Relaxed crystal structures

Ta26C27 (Fm-3m), no spin, relaxed in r2SCAN:
{"group": "Fm-3m", "cell": {"a": 13.37}, "sites": [["Ta", "48h", 0, 0.1624, 0.1624], ["Ta", "24e", 0.3386, 0, 0], ["Ta", "32f", 0.3347, 0.3347, 0.3347], ["C", "24e", 0.1695, 0, 0], ["C", "32f", 0.1672, 0.1672, 0.1672], ["C", "48i", 0.5, 0.1675, 0.1675], ["C", "4b", 0.5, 0.5, 0.5]]}

Ta26C27 (Fm-3m), relaxed in r2SCAN:
{"group": "Fm-3m", "cell": {"a": 13.37}, "sites": [["Ta", "48h", 0, 0.1624, 0.1624], ["Ta", "24e", 0.3386, 0, 0], ["Ta", "32f", 0.3347, 0.3347, 0.3347], ["C", "24e", 0.1695, 0, 0], ["C", "32f", 0.1672, 0.1672, 0.1672], ["C", "48i", 0.5, 0.1675, 0.1675], ["C", "4b", 0.5, 0.5, 0.5]]}

Ta26C27 (R-3m), relaxed in r2SCAN:
{"group": "R-3m", "cell": {"a": 9.459, "c": 23.122}, "sites": [["Ta", "18f", 0.3277, 0, 0], ["Ta", "6c", 0, 0, 0.3318], ["Ta", "18h", 0.1078, 0.8922, 0.108], ["Ta", "18h", 0.4452, 0.5548, 0.1113], ["Ta", "18h", 0.7754, 0.2246, 0.1132], ["C", "18h", 0.2226, 0.7774, 0.0554], ["C", "18h", 0.5555, 0.4445, 0.0557], ["C", "18h", 0.886, 0.114, 0.0562], ["C", "18g", 0.3327, 0, 0.5], ["C", "6c", 0, 0, 0.1646], ["C", "3b", 0, 0, 0.5]]}

Ta2C3 (I-43d), relaxed in r2SCAN:
{"group": "I-43d", "cell": {"a": 7.399}, "sites": [["Ta", "16c", 0.0553, 0.0553, 0.0553], ["C", "24d", 0.2787, 0, 0.25]]}
